Relaxed structures from a DFT study of these cases:
- a parallel bilayer of InSe in AbbA BccB stacking; at -4% biaxial strain, sites lettered from the bottom, anions in capitals
- a parallel bilayer of InSe midway between AbbA BccB and AbbA CaaC stacking; at -4% biaxial strain, sites lettered from the bottom, anions in capitals
- a parallel bilayer of InSe in AbbA AbbA stacking; at -4% biaxial strain, sites lettered from the bottom, anions in capitals
- a parallel bilayer of InSe sliding from AbbA BccB to AbbA CaaC stacking; at -4% biaxial strain, sites lettered from the bottom, anions in capitals
- a parallel bilayer of InSe with its upper layer shifted 1/6 of the cell's long diagonal from AbbA AbbA stacking; at -4% biaxial strain, sites lettered from the bottom, anions in capitals
- a parallel bilayer of InSe with its upper layer shifted 5/12 of the cell's long diagonal from AbbA AbbA stacking; at -4% biaxial strain, sites lettered from the bottom, anions in capitals

They can include metastable forms, forms that only their symmetry keeps from distorting, and reference structures, such as a clean host or a free molecule. Many lattices were held, and may come from another functional.

A free-standing sheet (2 In and 2 Se atoms), relaxed in r2SCAN+rVV10:
4
Lattice="3.3298 -1.9224 0 3.3298 1.9224 0 0 0 20" pbc="T T F"
Se 0 0 7.244
In 2.22 0 8.611
In 2.22 0 11.389
Se 0 0 12.756

A free-standing sheet (4 In and 4 Se atoms), relaxed in r2SCAN+rVV10:
8
Lattice="3.3298 -1.9224 0 3.3298 1.9224 0 0 0 29" pbc="T T F"
Se 0 0 7.063
In 2.22 0 8.431
In 2.22 0 11.21
Se 0 0 12.579
Se 0 0 16.421
In 2.22 0 17.79
In 2.22 0 20.569
Se 0 0 21.937

A free-standing sheet (4 In and 4 Se atoms), relaxed in r2SCAN+rVV10 with the layers' lateral shift held:
8
Lattice="3.3298 -1.9224 0 3.3298 1.9224 0 0 0 29" pbc="T T F"
Se 0.022 0 7.204
In 2.242 0 8.572
In 2.2 0 11.351
Se 6.636 0 12.72
Se 1.132 0 16.28
In 3.347 0 17.649
In 3.31 0 20.428
Se 1.09 0 21.796

A free-standing sheet (4 In and 4 Se atoms), relaxed in r2SCAN+rVV10:
8
Lattice="3.3298 -1.9224 0 3.3298 1.9224 0 0 0 29" pbc="T T F"
Se 0 0 7.388
In 2.22 0 8.755
In 2.22 0 11.535
Se 0 0 12.904
Se 2.22 0 16.097
In 4.44 0 17.465
In 4.44 0 20.245
Se 2.22 0 21.612

A free-standing sheet (4 In and 4 Se atoms), relaxed in r2SCAN+rVV10 with the layers' lateral shift held:
8
Lattice="3.3298 -1.9224 0 3.3298 1.9224 0 0 0 29" pbc="T T F"
Se 6.648 0 7.353
In 2.208 0 8.721
In 2.231 0 11.5
Se 0.012 0 12.869
Se 2.766 0 16.132
In 4.989 0 17.5
In 5.002 0 20.279
Se 2.782 0 21.647

A free-standing sheet (4 In and 4 Se atoms), relaxed in r2SCAN+rVV10 with the layers' lateral shift held:
8
Lattice="3.3298 -1.9224 0 3.3298 1.9224 0 0 0 29" pbc="T T F"
Se 6.656 0 7.332
In 2.216 0 8.699
In 2.224 0 11.479
Se 0.002 0 12.847
Se 3.332 0 16.153
In 5.554 0 17.521
In 5.546 0 20.301
Se 3.326 0 21.668

A free-standing sheet (2 In and 2 Se atoms), relaxed in r2SCAN+rVV10:
4
Lattice="3.3065 -1.9224 0 3.3065 1.9224 0 0 0 20" pbc="T T F"
Se 6.61 0 7.237
In 2.208 0 8.611
In 2.208 0 11.389
Se 6.61 0 12.763

A free-standing sheet (2 In and 2 Se atoms), relaxed in r2SCAN+rVV10:
4
Lattice="3.3531 -1.9224 0 3.3531 1.9224 0 0 0 20" pbc="T T F"
Se 0.003 0 7.251
In 2.232 0 8.611
In 2.232 0 11.389
Se 0.003 0 12.749

A free-standing sheet (2 In and 2 Se atoms), relaxed in rev-vdW-DF2:
4
Lattice="3.3544 -1.9367 0 3.3544 1.9367 0 0 0 20" pbc="T T F"
Se 0 0 7.219
In 2.236 0 8.604
In 2.236 0 11.396
Se 0 0 12.781

A free-standing sheet (4 In and 4 Se atoms), relaxed in rev-vdW-DF2:
8
Lattice="3.3544 -1.9367 0 3.3544 1.9367 0 0 0 29" pbc="T T F"
Se 0 0 7.062
In 2.236 0 8.449
In 2.236 0 11.24
Se 0 0 12.629
Se 0 0 16.371
In 2.236 0 17.76
In 2.236 0 20.551
Se 0 0 21.938

A free-standing sheet (4 In and 4 Se atoms), relaxed in rev-vdW-DF2 with the layers' lateral shift held:
8
Lattice="3.3544 -1.9367 0 3.3544 1.9367 0 0 0 29" pbc="T T F"
Se 0.023 0 7.198
In 2.259 0 8.585
In 2.215 0 11.377
Se 6.684 0 12.767
Se 1.141 0 16.233
In 3.372 0 17.623
In 3.334 0 20.415
Se 1.098 0 21.802

A free-standing sheet (4 In and 4 Se atoms), relaxed in rev-vdW-DF2:
8
Lattice="3.3544 -1.9367 0 3.3544 1.9367 0 0 0 29" pbc="T T F"
Se 0 0 7.391
In 2.236 0 8.778
In 2.236 0 11.571
Se 0 0 12.96
Se 2.236 0 16.041
In 4.473 0 17.429
In 4.473 0 20.222
Se 2.236 0 21.609

A free-standing sheet (4 In and 4 Se atoms), relaxed in rev-vdW-DF2 with the layers' lateral shift held:
8
Lattice="3.3544 -1.9367 0 3.3544 1.9367 0 0 0 29" pbc="T T F"
Se 6.697 0 7.356
In 2.225 0 8.743
In 2.247 0 11.535
Se 0.012 0 12.925
Se 2.787 0 16.076
In 5.027 0 17.465
In 5.038 0 20.257
Se 2.802 0 21.644

A free-standing sheet (4 In and 4 Se atoms), relaxed in rev-vdW-DF2 with the layers' lateral shift held:
8
Lattice="3.3544 -1.9367 0 3.3544 1.9367 0 0 0 29" pbc="T T F"
Se 6.705 0 7.327
In 2.233 0 8.714
In 2.241 0 11.507
Se 0.003 0 12.897
Se 3.357 0 16.103
In 5.595 0 17.493
In 5.587 0 20.286
Se 3.351 0 21.673

A free-standing sheet (2 In and 2 Se atoms), relaxed in rev-vdW-DF2:
4
Lattice="3.3309 -1.9367 0 3.3309 1.9367 0 0 0 20" pbc="T T F"
Se 6.659 0 7.211
In 2.224 0 8.605
In 2.224 0 11.395
Se 6.659 0 12.789

A free-standing sheet (2 In and 2 Se atoms), relaxed in rev-vdW-DF2:
4
Lattice="3.3779 -1.9367 0 3.3779 1.9367 0 0 0 20" pbc="T T F"
Se 0.003 0 7.225
In 2.249 0 8.604
In 2.249 0 11.396
Se 0.003 0 12.775

A free-standing sheet (2 In and 2 Se atoms), relaxed in optB86b-vdW:
4
Lattice="3.3438 -1.9305 0 3.3438 1.9305 0 0 0 20" pbc="T T F"
Se 0 0 7.216
In 2.229 0 8.607
In 2.229 0 11.393
Se 0 0 12.784

A free-standing sheet (4 In and 4 Se atoms), relaxed in optB86b-vdW:
8
Lattice="3.3438 -1.9305 0 3.3438 1.9305 0 0 0 29" pbc="T T F"
Se 0 0 7.057
In 2.229 0 8.449
In 2.229 0 11.235
Se 0 0 12.63
Se 0 0 16.37
In 2.229 0 17.765
In 2.229 0 20.551
Se 0 0 21.943

A free-standing sheet (4 In and 4 Se atoms), relaxed in optB86b-vdW with the layers' lateral shift held:
8
Lattice="3.3438 -1.9305 0 3.3438 1.9305 0 0 0 29" pbc="T T F"
Se 0.024 0 7.194
In 2.254 0 8.586
In 2.207 0 11.373
Se 6.661 0 12.768
Se 1.139 0 16.232
In 3.363 0 17.627
In 3.322 0 20.414
Se 1.093 0 21.806

A free-standing sheet (4 In and 4 Se atoms), relaxed in optB86b-vdW:
8
Lattice="3.3438 -1.9305 0 3.3438 1.9305 0 0 0 29" pbc="T T F"
Se 0 0 7.382
In 2.229 0 8.774
In 2.229 0 11.561
Se 0 0 12.956
Se 2.229 0 16.044
In 4.458 0 17.438
In 4.458 0 20.226
Se 2.229 0 21.618

A free-standing sheet (4 In and 4 Se atoms), relaxed in optB86b-vdW with the layers' lateral shift held:
8
Lattice="3.3438 -1.9305 0 3.3438 1.9305 0 0 0 29" pbc="T T F"
Se 6.675 0 7.349
In 2.217 0 8.741
In 2.241 0 11.528
Se 0.013 0 12.923
Se 2.778 0 16.078
In 5.01 0 17.472
In 5.023 0 20.259
Se 2.794 0 21.651

A free-standing sheet (4 In and 4 Se atoms), relaxed in optB86b-vdW with the layers' lateral shift held:
8
Lattice="3.3438 -1.9305 0 3.3438 1.9305 0 0 0 29" pbc="T T F"
Se 6.684 0 7.323
In 2.226 0 8.715
In 2.233 0 11.503
Se 0.003 0 12.897
Se 3.346 0 16.103
In 5.577 0 17.497
In 5.569 0 20.285
Se 3.34 0 21.677

A free-standing sheet (2 In and 2 Se atoms), relaxed in optB86b-vdW:
4
Lattice="3.3204 -1.9305 0 3.3204 1.9305 0 0 0 20" pbc="T T F"
Se 6.638 0 7.209
In 2.217 0 8.608
In 2.217 0 11.392
Se 6.638 0 12.791

A free-standing sheet (2 In and 2 Se atoms), relaxed in optB86b-vdW:
4
Lattice="3.3672 -1.9305 0 3.3672 1.9305 0 0 0 20" pbc="T T F"
Se 0.003 0 7.223
In 2.242 0 8.607
In 2.242 0 11.393
Se 0.003 0 12.777

A free-standing sheet (2 In and 2 Se atoms), relaxed in LDA:
4
Lattice="3.2851 -1.8966 0 3.2851 1.8966 0 0 0 20" pbc="T T F"
Se 0 0 7.264
In 2.19 0 8.634
In 2.19 0 11.366
Se 0 0 12.736

A free-standing sheet (4 In and 4 Se atoms), relaxed in LDA:
8
Lattice="3.2851 -1.8966 0 3.2851 1.8966 0 0 0 29" pbc="T T F"
Se 0 0 7.18
In 2.19 0 8.551
In 2.19 0 11.283
Se 0 0 12.658
Se 0 0 16.342
In 2.19 0 17.717
In 2.19 0 20.449
Se 0 0 21.82

A free-standing sheet (4 In and 4 Se atoms), relaxed in LDA with the layers' lateral shift held:
8
Lattice="3.2851 -1.8966 0 3.2851 1.8966 0 0 0 29" pbc="T T F"
Se 0.018 0 7.327
In 2.208 0 8.698
In 2.173 0 11.43
Se 6.551 0 12.805
Se 1.112 0 16.195
In 3.298 0 17.57
In 3.27 0 20.303
Se 1.08 0 21.674

A free-standing sheet (4 In and 4 Se atoms), relaxed in LDA:
8
Lattice="3.2851 -1.8966 0 3.2851 1.8966 0 0 0 29" pbc="T T F"
Se 0 0 7.543
In 2.19 0 8.914
In 2.19 0 11.647
Se 0 0 13.023
Se 2.19 0 15.978
In 4.38 0 17.353
In 4.38 0 20.086
Se 2.19 0 21.457

A free-standing sheet (4 In and 4 Se atoms), relaxed in LDA with the layers' lateral shift held:
8
Lattice="3.2851 -1.8966 0 3.2851 1.8966 0 0 0 29" pbc="T T F"
Se 6.557 0 7.501
In 2.176 0 8.872
In 2.203 0 11.606
Se 0.014 0 12.982
Se 2.73 0 16.018
In 4.923 0 17.394
In 4.934 0 20.128
Se 2.744 0 21.499

A free-standing sheet (4 In and 4 Se atoms), relaxed in LDA with the layers' lateral shift held:
8
Lattice="3.2851 -1.8966 0 3.2851 1.8966 0 0 0 29" pbc="T T F"
Se 6.565 0 7.477
In 2.185 0 8.848
In 2.196 0 11.581
Se 0.004 0 12.957
Se 3.289 0 16.043
In 5.481 0 17.419
In 5.47 0 20.152
Se 3.28 0 21.523

A free-standing sheet (2 In and 2 Se atoms), relaxed in LDA:
4
Lattice="3.2621 -1.8966 0 3.2621 1.8966 0 0 0 20" pbc="T T F"
Se 6.521 0 7.256
In 2.178 0 8.635
In 2.178 0 11.365
Se 6.521 0 12.744

A free-standing sheet (2 In and 2 Se atoms), relaxed in LDA:
4
Lattice="3.3081 -1.8966 0 3.3081 1.8966 0 0 0 20" pbc="T T F"
Se 0.003 0 7.271
In 2.202 0 8.634
In 2.202 0 11.366
Se 0.003 0 12.729

A free-standing sheet (4 In and 4 Se atoms), relaxed in r2SCAN+rVV10 with the layers' lateral shift held:
8
Lattice="3.3298 -1.9224 0 3.3298 1.9224 0 0 0 29" pbc="T T F"
Se 3.328 1.902 7.279
In 2.218 -0.021 8.646
In 2.222 0.019 11.425
Se 3.331 -1.9 12.794
Se 3.331 0.458 16.206
In 5.552 0.462 17.575
In 5.547 0.502 20.354
Se 3.328 0.501 21.721
